Relaxed surfaces of BeGeN2 (Pna21)

Miller indices refer to the conventional cell with roughly a = 5.1 Å, b = 5.9 Å, c = 4.8 Å. A slab's termination, or an adsorbate's site, needn't be the most stable one. Unless it was free, the lattice is the bulk crystal's, which may come from another functional.

A (010) slab (8 Be, 8 Ge and 16 N atoms), relaxed in r2SCAN:
32
Lattice="4.8377 0 0 0 5.1444 0 0 0 24.3261" pbc="T T F"
N 1.681 2.93 7.039
N 4.249 4.632 7.001
Be 0.113 3.139 7.211
Ge 2.49 4.463 7.191
Ge 4.829 0.484 8.431
Be 2.405 2.142 8.394
N 4.177 2.202 8.408
N 1.854 0.483 8.483
N 1.862 3.041 9.907
Ge 4.833 3.052 9.956
Be 2.422 4.739 9.967
N 4.19 4.786 9.992
N 1.768 0.392 11.373
Be 4.833 0.426 11.419
Ge 2.412 2.122 11.42
N 4.279 2.126 11.469
Be 4.833 2.998 12.907
Ge 2.412 4.694 12.906
N 4.279 4.698 12.857
N 1.768 2.964 12.953
N 4.19 2.214 14.334
N 1.862 0.469 14.419
Ge 4.833 0.479 14.37
Be 2.422 2.167 14.359
N 1.854 3.055 15.843
Ge 4.829 3.057 15.896
Be 2.405 4.714 15.932
N 4.177 4.774 15.918
Be 0.113 0.566 17.115
Ge 2.49 1.891 17.135
N 1.681 0.358 17.287
N 4.249 2.059 17.326

A (100) slab (8 Be, 8 Ge and 16 N atoms), relaxed in r2SCAN:
32
Lattice="4.8377 0 0 0 5.9068 0 0 0 22.5422" pbc="T T F"
N 4.259 0.789 7.021
N 4.111 3.604 7.06
Ge 2.514 0.76 7.15
Be 2.561 3.683 7.272
Be 4.808 2.268 7.698
N 1.736 2.28 7.768
N 1.819 5.118 7.774
Ge 4.784 5.081 7.752
Ge 2.428 2.221 9.558
N 4.277 2.162 9.566
Be 2.453 5.179 9.634
N 4.197 5.229 9.588
N 1.772 0.692 10.363
Be 4.836 0.734 10.367
N 1.857 3.749 10.42
Ge 4.822 3.706 10.422
Ge 2.404 0.753 12.12
N 4.276 0.795 12.122
N 4.191 3.646 12.179
Be 2.417 3.688 12.175
Be 0.034 2.226 12.909
N 1.778 2.276 12.954
N 1.858 5.116 12.976
Ge 0.009 5.174 12.984
Ge 2.365 2.127 14.79
N 4.238 2.165 14.768
Be 2.389 5.221 14.844
N 4.155 5.234 14.774
Be 0.142 0.729 15.27
Ge 0.095 3.714 15.392
N 1.692 0.65 15.483
N 1.841 3.742 15.521

A (120) slab (16 Be, 16 Ge and 32 N atoms), relaxed in r2SCAN:
64
Lattice="4.8377 0 0 0 11.8638 0 0 0 22.5667" pbc="T T F"
N 1.687 10.363 7.008
N 1.846 1.55 7.054
N 1.867 4.478 7.13
N 1.684 7.345 7.071
Ge 0.148 4.552 7.183
Ge 0.11 1.521 7.271
Be 0.133 7.454 7.272
Be 0.114 10.35 7.288
Be 2.393 6.006 7.69
Ge 2.37 8.822 7.749
Be 2.395 3.034 7.758
N 4.133 3.022 7.815
N 4.155 6.045 7.81
N 4.254 8.925 7.799
Ge 2.379 11.808 7.794
N 4.244 11.811 7.813
N 1.759 2.976 9.527
Be 0.025 0.003 9.636
Ge 0 6.003 9.608
N 1.849 6.021 9.6
N 1.868 8.945 9.637
Ge 0.01 8.953 9.602
N 1.775 11.832 9.594
Be 0.026 3.002 9.652
Ge 2.418 1.487 10.4
N 4.292 1.517 10.361
N 4.271 4.426 10.429
Ge 2.401 4.471 10.402
Be 2.398 7.477 10.42
Be 2.411 10.407 10.413
N 4.188 10.492 10.399
N 4.167 7.469 10.481
N 1.748 7.436 12.086
Be 4.816 7.428 12.147
N 1.852 10.479 12.138
N 1.873 1.524 12.206
Ge 4.836 1.554 12.167
N 1.77 4.413 12.168
Be 4.83 4.498 12.154
Ge 4.82 10.434 12.165
Be 2.445 0.039 12.915
Be 2.444 3.038 12.931
N 4.286 5.96 12.93
N 4.177 0.065 13.04
N 4.193 3.073 12.973
Ge 2.429 5.952 12.965
Ge 2.419 8.902 12.959
N 4.267 8.884 12.966
N 1.714 0.019 14.752
Be 4.813 0.007 14.808
N 1.825 3.094 14.754
Ge 4.798 3.097 14.773
N 1.836 5.98 14.768
Ge 4.789 6.083 14.818
N 1.736 8.86 14.757
Be 4.811 8.899 14.877
Ge 2.528 1.521 15.295
Be 2.533 4.555 15.278
Be 2.552 7.451 15.295
Ge 2.567 10.353 15.384
N 4.286 10.427 15.437
N 4.265 1.491 15.513
N 4.103 7.56 15.496
N 4.106 4.542 15.558

A (110) slab (12 Be, 12 Ge and 24 N atoms), relaxed in r2SCAN with the first 19 atoms held:
48
Lattice="4.8377 0 0 0 7.833 0 0 0 24.9709" pbc="T T F"
N 4.189 4.802 10.262
N 1.77 1.385 10.836
Be 4.837 1.442 10.829
Be 2.418 7.618 11.177
N 4.189 7.675 11.171
N 1.77 4.258 11.744
Be 4.837 4.244 11.8
Ge 2.417 2.554 12.111
N 4.284 2.592 12.083
N 1.865 7.111 12.774
Ge 4.836 7.078 12.809
N 4.284 5.328 13.111
Ge 2.417 5.361 13.077
N 1.865 2.014 13.803
Ge 4.836 2.052 13.775
N 4.189 0.348 14.141
Be 2.418 0.362 14.086
N 1.77 4.764 14.715
Be 4.837 4.821 14.709
N 1.673 5.79 7.094
Be 0.079 5.812 7.21
N 4.102 4.428 7.37
Be 2.507 4.489 7.526
N 1.688 0.887 7.931
Ge 2.385 7.055 8.139
Be 0.11 0.795 8.218
N 4.261 7.109 8.195
Ge 4.827 3.702 8.838
N 1.853 3.721 8.911
Ge 2.409 1.981 9.159
N 4.27 1.955 9.229
Ge 0.007 6.489 9.889
N 1.872 6.481 9.941
Be 2.422 4.839 10.187
Be 2.441 3.195 14.975
N 4.193 3.223 15.07
N 1.723 7.616 15.665
Be 4.804 7.612 15.684
Ge 2.406 5.911 16.017
N 4.258 5.999 15.985
Ge 2.518 0.979 16.735
N 1.82 2.634 16.763
Ge 4.797 2.647 16.763
N 4.262 0.884 16.929
N 1.793 5.277 17.613
Be 2.515 3.828 17.736
Ge 4.824 5.421 17.725
N 4.089 3.748 18.014

A (210) slab (20 Be, 20 Ge and 40 N atoms), relaxed in r2SCAN with the first 32 atoms held:
80
Lattice="4.8377 0 0 0 12.8852 0 0 0 25.3759" pbc="T T F"
Be 2.418 2.238 10.534
N 4.189 2.295 10.546
N 1.77 3.867 10.69
Be 4.837 3.923 10.702
Be 2.418 7.328 11.123
N 4.189 7.298 11.172
Ge 4.836 9.034 11.336
N 1.865 8.989 11.351
Ge 2.417 12.399 11.667
N 4.284 12.357 11.689
Ge 4.836 1.232 11.928
N 1.865 1.274 11.905
N 4.284 4.643 12.243
Ge 2.417 4.598 12.258
N 1.77 6.333 12.422
Be 4.837 6.303 12.471
Be 2.418 9.708 12.893
N 4.189 9.764 12.904
N 1.77 11.337 13.049
Be 4.837 11.393 13.06
Be 2.418 1.913 13.482
N 4.189 1.882 13.531
N 1.865 3.573 13.709
Ge 4.836 3.618 13.694
N 4.284 6.942 14.048
Ge 2.417 6.983 14.025
N 1.865 8.743 14.263
Ge 4.836 8.702 14.286
Ge 2.417 12.067 14.617
N 4.284 12.112 14.602
N 1.77 0.918 14.78
Be 4.837 0.887 14.829
Ge 2.421 10.257 6.88
N 4.228 10.279 7.003
N 1.839 12.031 7.213
Ge 0.098 11.832 7.427
N 4.239 2.655 7.59
Ge 2.477 2.692 7.738
N 1.664 4.266 7.751
Be 0.073 4.121 8.015
N 4.107 7.727 8.198
N 1.741 9.241 8.316
Be 4.825 9.186 8.255
Be 2.552 7.769 8.45
Be 2.408 12.702 8.736
N 4.149 12.732 8.784
N 1.833 1.467 8.923
Ge 4.81 1.551 8.967
N 4.262 4.908 9.32
Ge 2.405 4.981 9.317
N 1.836 6.7 9.536
Ge 4.797 6.719 9.482
Ge 2.423 10.018 9.897
N 4.281 10.095 9.899
N 1.759 11.758 10.053
Be 0.003 11.689 10.182
Be 2.42 4.31 15.256
N 4.198 4.347 15.263
N 1.786 5.927 15.421
Be 0.036 5.952 15.356
N 4.166 9.337 15.884
Be 2.404 9.39 15.94
N 1.848 11.028 16.054
Ge 4.819 11.068 16.127
N 4.261 1.531 16.42
Ge 2.39 1.511 16.474
N 1.846 3.306 16.635
Ge 4.828 3.247 16.662
Be 0.118 8.297 16.926
Ge 2.362 6.811 17.042
N 4.233 6.781 17.051
N 1.683 8.437 17.092
Be 2.495 11.92 17.403
Be 0.088 0.374 17.52
N 4.094 11.882 17.542
N 1.682 0.408 17.69
Be 2.499 4.148 17.921
N 4.085 3.979 18.194
Ge 0.065 5.559 18.202
N 1.818 5.584 18.347

A (320) slab (28 Be, 28 Ge and 56 N atoms), relaxed in r2SCAN with the first 64 atoms held:
112
Lattice="4.8377 0 0 0 20.4909 0 0 0 24.4113" pbc="T T F"
N 4.284 10.721 9.933
N 1.77 12.421 9.916
N 4.189 0.436 10.046
Be 2.418 0.461 9.994
N 1.865 2.136 10.029
Ge 4.836 2.179 10.009
N 4.284 5.521 9.978
Ge 2.417 5.56 9.95
N 1.865 7.336 9.985
Ge 4.836 7.297 10.012
Ge 2.417 10.678 9.953
Be 4.837 12.397 9.968
Be 2.418 15.828 9.995
N 4.189 15.885 10
N 1.77 17.463 9.963
Be 4.837 17.521 9.967
N 1.77 4.664 11.446
Ge 2.417 13.251 11.433
Ge 2.417 18.37 11.436
N 4.284 18.413 11.416
N 1.77 20.113 11.399
Be 2.418 3.028 11.478
N 4.189 3.085 11.483
Be 4.837 4.721 11.45
N 4.189 8.128 11.529
Be 2.418 8.152 11.477
N 1.865 9.828 11.512
Ge 4.836 9.871 11.492
N 4.284 13.213 11.461
N 1.865 15.027 11.467
Ge 4.836 14.989 11.495
Be 4.837 20.088 11.451
N 4.284 0.413 12.944
Ge 2.417 0.452 12.916
Ge 2.417 5.57 12.919
N 4.284 5.613 12.899
N 1.77 7.313 12.882
Be 4.837 7.289 12.934
N 1.77 12.355 12.929
Be 4.837 12.413 12.933
N 1.865 2.228 12.95
Ge 4.836 2.189 12.978
Be 2.418 10.719 12.961
N 4.189 10.777 12.966
Be 2.418 15.843 12.96
N 4.189 15.819 13.012
N 1.865 17.519 12.995
Ge 4.836 17.562 12.975
Be 2.418 3.044 14.443
Ge 2.417 8.143 14.399
N 4.284 8.105 14.427
N 1.865 9.919 14.433
Ge 2.417 13.261 14.402
N 4.284 13.304 14.382
N 1.77 15.004 14.365
Be 4.837 14.98 14.417
Be 2.418 18.411 14.444
N 4.189 18.468 14.449
N 1.77 20.047 14.412
Be 4.837 20.104 14.416
N 4.189 3.019 14.495
N 1.865 4.719 14.478
Ge 4.836 4.762 14.458
Ge 4.836 9.881 14.461
N 1.668 17.486 7.013
N 4.101 0.623 7.108
N 1.67 2.029 7.107
N 4.244 15.87 7.052
Be 0.079 2.013 7.237
Ge 2.493 15.923 7.191
Be 2.517 0.68 7.284
Be 0.082 17.354 7.305
Ge 2.384 3.057 8.38
Ge 2.41 18.403 8.447
Ge 4.813 20.15 8.421
N 4.261 3.101 8.459
N 1.7 4.733 8.522
N 1.827 14.847 8.494
Ge 4.786 14.807 8.495
N 4.266 18.341 8.481
N 1.843 20.127 8.494
N 1.715 9.716 8.613
N 4.136 8.271 8.656
Be 0.117 9.661 8.726
N 4.126 13.191 8.671
Be 0.121 4.586 8.759
Be 2.53 8.336 8.773
Be 2.563 13.34 8.773
Be 0.177 7.212 15.622
Be 2.515 10.84 15.655
Ge 2.557 15.964 15.67
N 1.73 7.267 15.826
Ge 0.074 12.306 15.786
N 4.298 15.812 15.843
Ge 2.42 0.417 15.926
N 4.265 0.531 15.901
Be 4.82 2.126 15.875
N 1.727 2.177 15.9
Be 2.401 5.809 15.937
N 1.845 12.353 15.91
N 4.166 5.753 15.964
N 4.106 10.73 15.954
N 1.842 17.574 16
Ge 4.812 17.612 16.027
Ge 2.484 3.202 17.158
Be 2.543 18.564 17.211
Ge 0.07 4.74 17.265
N 1.789 19.979 17.344
N 4.235 3.077 17.398
N 1.828 4.846 17.441
N 4.11 18.415 17.464
Ge 4.81 20.167 17.628

A (320) slab (28 Be, 28 Ge and 56 N atoms), relaxed in r2SCAN with the first 64 atoms held:
112
Lattice="4.8377 0 0 0 20.4909 0 0 0 24.4113" pbc="T T F"
N 4.284 10.721 9.933
N 1.77 12.421 9.916
N 4.189 0.436 10.046
Be 2.418 0.461 9.994
N 1.865 2.136 10.029
Ge 4.836 2.179 10.009
N 4.284 5.521 9.978
Ge 2.417 5.56 9.95
N 1.865 7.336 9.985
Ge 4.836 7.297 10.012
Ge 2.417 10.678 9.953
Be 4.837 12.397 9.968
Be 2.418 15.828 9.995
N 4.189 15.885 10
N 1.77 17.463 9.963
Be 4.837 17.521 9.967
N 1.77 4.664 11.446
Ge 2.417 13.251 11.433
Ge 2.417 18.37 11.436
N 4.284 18.413 11.416
N 1.77 20.113 11.399
Be 2.418 3.028 11.478
N 4.189 3.085 11.483
Be 4.837 4.721 11.45
N 4.189 8.128 11.529
Be 2.418 8.152 11.477
N 1.865 9.828 11.512
Ge 4.836 9.871 11.492
N 4.284 13.213 11.461
N 1.865 15.027 11.467
Ge 4.836 14.989 11.495
Be 4.837 20.088 11.451
N 4.284 0.413 12.944
Ge 2.417 0.452 12.916
Ge 2.417 5.57 12.919
N 4.284 5.613 12.899
N 1.77 7.313 12.882
Be 4.837 7.289 12.934
N 1.77 12.355 12.929
Be 4.837 12.413 12.933
N 1.865 2.228 12.95
Ge 4.836 2.189 12.978
Be 2.418 10.719 12.961
N 4.189 10.777 12.966
Be 2.418 15.843 12.96
N 4.189 15.819 13.012
N 1.865 17.519 12.995
Ge 4.836 17.562 12.975
Be 2.418 3.044 14.443
Ge 2.417 8.143 14.399
N 4.284 8.105 14.427
N 1.865 9.919 14.433
Ge 2.417 13.261 14.402
N 4.284 13.304 14.382
N 1.77 15.004 14.365
Be 4.837 14.98 14.417
Be 2.418 18.411 14.444
N 4.189 18.468 14.449
N 1.77 20.047 14.412
Be 4.837 20.104 14.416
N 4.189 3.019 14.495
N 1.865 4.719 14.478
Ge 4.836 4.762 14.458
Ge 4.836 9.881 14.461
N 1.668 17.486 7.013
N 4.103 0.62 7.102
N 1.672 2.028 7.105
N 4.244 15.871 7.052
Be 0.078 2.014 7.235
Ge 2.492 15.922 7.189
Be 2.516 0.678 7.281
Be 0.082 17.354 7.305
Ge 2.383 3.057 8.383
Ge 2.41 18.402 8.446
Ge 4.811 20.151 8.423
N 4.261 3.098 8.457
N 1.7 4.733 8.519
N 1.827 14.847 8.495
Ge 4.786 14.806 8.494
N 4.266 18.342 8.482
N 1.843 20.128 8.492
N 1.714 9.716 8.612
N 4.135 8.274 8.657
Be 0.116 9.665 8.725
N 4.126 13.19 8.668
Be 0.121 4.586 8.76
Be 2.528 8.335 8.774
Be 2.564 13.34 8.773
Be 0.175 7.199 15.621
Be 2.513 10.837 15.655
Ge 2.554 15.96 15.672
N 1.73 7.28 15.825
Ge 0.075 12.303 15.783
N 4.296 15.811 15.847
Ge 2.413 0.443 15.918
N 4.265 0.536 15.903
N 1.732 2.183 15.893
Be 4.821 2.165 15.895
N 4.173 5.747 15.946
N 1.846 12.357 15.912
Be 2.41 5.819 15.954
N 4.104 10.732 15.955
N 1.84 17.572 16.004
Ge 4.811 17.605 16.02
Ge 2.5 3.236 17.133
Be 2.537 18.567 17.206
N 1.793 19.988 17.342
N 4.249 3.085 17.352
Ge 0.038 4.82 17.373
N 1.829 4.859 17.399
N 4.107 18.419 17.458
Ge 4.819 20.154 17.561

A (110) slab (24 Be, 24 Ge and 48 N atoms), relaxed in r2SCAN:
96
Lattice="4.8377 0 0 0 15.666 0 0 0 25.8858" pbc="T T F"
N 1.679 13.636 6.992
Be 0.102 13.586 7.15
N 4.105 12.201 7.278
Be 2.527 12.352 7.438
N 1.685 0.873 7.891
N 1.667 8.697 7.913
Ge 2.375 14.832 8.081
Be 0.115 0.737 8.156
Be 0.077 8.646 8.202
N 4.253 14.924 8.181
N 4.244 7.109 8.252
Ge 2.481 7.205 8.387
Ge 4.807 11.575 8.768
N 1.841 11.57 8.87
N 1.851 3.719 8.986
Ge 2.381 1.936 9.128
N 4.242 1.941 9.15
Ge 0.111 3.582 9.181
N 4.267 9.791 9.208
Ge 2.413 9.884 9.161
N 1.841 6.414 9.905
Ge 4.821 6.488 9.889
Ge 0.007 14.307 9.868
N 1.872 14.32 9.918
Be 2.401 4.789 10.207
N 4.155 4.798 10.25
Be 2.426 12.687 10.185
N 4.194 12.612 10.254
N 1.773 1.391 10.835
N 1.78 9.221 10.827
Be 0.006 9.31 10.821
Be 0.028 1.379 10.9
Be 2.414 15.419 11.146
Be 2.434 7.67 11.207
N 4.193 7.658 11.17
N 4.194 15.504 11.16
N 1.772 12.1 11.746
N 1.77 4.259 11.762
Be 0.001 12.094 11.762
Be 0.017 4.22 11.867
Ge 2.422 2.528 12.114
N 4.294 2.591 12.083
Ge 2.422 10.417 12.089
N 4.289 10.413 12.074
Ge 0.004 7.084 12.805
N 1.871 7.111 12.77
Ge 0.002 14.898 12.803
N 1.867 14.951 12.78
N 4.29 5.328 13.116
Ge 2.423 5.355 13.081
Ge 2.421 13.207 13.082
N 4.286 13.154 13.105
Ge 0.003 2.022 13.796
N 1.87 2.026 13.812
N 1.875 9.848 13.803
Ge 0.003 9.911 13.772
Be 2.436 8.219 14.019
Be 2.42 0.345 14.124
N 4.191 0.339 14.14
N 4.189 8.18 14.124
Be 0.015 4.769 14.678
N 1.774 4.781 14.716
N 1.775 12.601 14.726
Be 4.832 12.686 14.74
Be 2.446 11.06 14.986
Be 2.425 3.129 15.065
N 4.199 3.218 15.059
N 4.192 11.048 15.051
N 1.736 7.641 15.636
N 1.775 15.493 15.632
Be 4.82 7.65 15.679
Be 0.007 15.418 15.701
Ge 2.402 5.951 15.996
N 4.26 6.025 15.981
Ge 2.426 13.798 16.018
N 4.291 13.785 15.968
N 1.848 2.648 16.678
Ge 4.832 2.555 16.724
Ge 2.53 8.857 16.705
N 1.823 10.498 16.735
Ge 4.799 10.503 16.758
N 4.27 8.72 16.899
N 4.26 0.869 17.016
Ge 2.388 0.864 17.118
Ge 0.062 5.234 17.499
N 1.825 5.33 17.634
Be 2.496 3.793 17.683
Be 2.534 11.702 17.729
N 1.834 13.181 17.705
Ge 4.794 13.273 17.805
N 4.086 3.742 17.972
N 4.104 11.566 17.995
Be 0.109 0.087 18.448
N 1.686 0.238 18.608
Be 2.521 14.519 18.736
N 4.098 14.469 18.894

A (210) slab (40 Be, 40 Ge and 80 N atoms), relaxed in r2SCAN:
160
Lattice="4.8377 0 0 0 25.7703 0 0 0 25.9527" pbc="T T F"
N 4.249 23.161 6.938
Ge 2.458 23.18 6.976
N 1.837 24.911 7.18
Ge 0.09 24.73 7.398
N 4.245 2.674 7.581
N 4.236 15.496 7.601
Ge 2.483 2.715 7.737
N 1.671 4.284 7.755
Ge 2.483 15.521 7.753
N 1.668 17.108 7.755
Be 0.08 4.142 8.015
Be 0.081 16.928 8.031
N 4.112 7.804 8.227
N 4.112 20.618 8.197
N 1.741 22.115 8.293
Be 4.822 22.064 8.262
Be 2.529 7.882 8.43
N 1.677 9.241 8.42
Be 2.559 20.622 8.447
Be 0.081 9.182 8.55
Be 2.413 25.612 8.734
N 4.151 25.627 8.749
N 1.835 1.467 8.891
Ge 4.819 1.569 8.949
N 4.099 12.647 8.887
N 1.81 14.307 8.902
Ge 4.778 14.268 8.913
Be 2.539 12.796 9.056
N 4.273 4.928 9.321
Ge 2.419 5.018 9.309
Ge 2.411 17.829 9.292
N 4.268 17.777 9.312
N 1.848 6.718 9.55
Ge 4.812 6.751 9.466
N 1.845 19.565 9.523
Ge 4.81 19.562 9.45
Ge 2.4 10.043 9.834
N 4.268 10.074 9.917
Ge 2.428 22.905 9.892
N 4.284 22.976 9.867
Be 4.823 11.705 10.038
N 1.766 24.645 10.033
N 1.745 11.766 10.106
Be 0.012 24.572 10.165
N 4.201 2.295 10.528
N 4.204 15.165 10.527
Be 2.449 2.283 10.6
Be 2.457 15.141 10.608
N 1.786 3.881 10.683
Be 0.01 3.956 10.708
N 1.783 16.748 10.688
Be 0.004 16.778 10.707
Be 2.434 7.379 11.142
Be 2.43 20.19 11.127
N 4.197 20.153 11.145
N 4.203 7.291 11.191
Ge 0.005 9.044 11.34
N 1.859 21.865 11.298
Ge 4.823 21.883 11.304
N 1.873 9.019 11.396
N 4.287 25.258 11.647
Ge 2.421 12.386 11.704
Ge 2.421 25.283 11.664
N 4.276 12.35 11.769
Ge 0.009 1.233 11.926
N 1.873 1.282 11.87
Ge 4.832 14.111 11.919
N 1.868 14.161 11.914
N 4.295 4.638 12.241
N 4.293 17.518 12.236
Ge 2.429 4.61 12.262
Ge 2.426 17.486 12.26
Be 0.012 6.313 12.435
N 1.779 6.336 12.436
Be 0.008 19.181 12.444
N 1.78 19.215 12.413
Be 2.42 9.723 12.89
N 4.189 9.762 12.938
Be 2.422 22.592 12.872
N 4.185 22.648 12.854
N 1.771 24.224 13.014
N 1.766 11.338 13.098
Be 0.003 11.394 13.081
Be 0.001 24.263 13.062
Be 2.43 1.903 13.517
N 4.198 1.88 13.517
Be 2.427 14.805 13.509
N 4.198 14.771 13.54
Ge 0.01 3.605 13.69
N 1.877 3.578 13.712
Ge 0.008 16.5 13.692
N 1.874 16.468 13.717
Ge 2.428 6.983 14.027
N 4.286 19.825 14.038
Ge 2.413 19.875 14.034
N 4.292 6.933 14.082
Ge 0.002 21.6 14.248
N 1.858 21.636 14.184
Ge 0.002 8.703 14.289
N 1.868 8.728 14.305
Ge 2.405 12.103 14.648
Ge 2.424 24.942 14.612
N 4.292 24.967 14.557
N 4.278 12.121 14.655
Be 0.015 0.837 14.81
N 1.784 0.925 14.762
Be 0.011 13.796 14.826
N 1.778 13.833 14.807
Be 2.429 4.259 15.245
Be 2.423 17.208 15.246
N 4.205 4.335 15.27
N 4.202 17.238 15.265
Be 0.038 18.845 15.345
Be 0.03 5.932 15.353
N 1.782 5.921 15.425
N 1.786 18.821 15.425
Be 2.43 9.414 15.788
N 4.163 22.22 15.847
N 4.185 9.341 15.92
Be 2.404 22.281 15.915
N 1.849 23.912 16.036
N 1.866 11.01 16.085
Ge 0.009 11.081 16.06
Ge 4.819 23.943 16.118
N 4.267 1.498 16.403
N 4.264 14.421 16.43
Ge 2.393 1.465 16.487
Ge 2.391 14.424 16.503
Ge 0 3.198 16.643
N 1.854 3.288 16.631
N 1.849 16.209 16.641
Ge 4.83 16.157 16.66
Be 0.12 21.19 16.897
Ge 2.4 6.647 17.004
Ge 2.359 19.718 17.04
N 4.254 6.748 17.062
N 4.229 19.679 17.051
N 1.68 21.339 17.066
N 1.733 8.359 17.204
Be 4.832 8.374 17.219
Be 2.5 24.804 17.402
Be 0.11 0.334 17.523
Be 0.141 13.364 17.506
N 4.096 24.745 17.533
N 1.693 0.412 17.726
Be 2.403 11.922 17.69
N 4.16 11.871 17.66
N 1.693 13.368 17.756
Be 2.499 4.074 17.937
Be 2.5 17.058 17.922
N 4.089 3.931 18.197
Ge 0.064 5.5 18.215
N 4.087 16.878 18.197
Ge 0.064 18.465 18.2
N 1.826 5.542 18.372
N 1.817 18.49 18.352
Ge 2.509 9.256 18.555
N 4.256 9.075 18.773
Ge 0.039 10.806 18.977
N 1.83 10.825 19.014
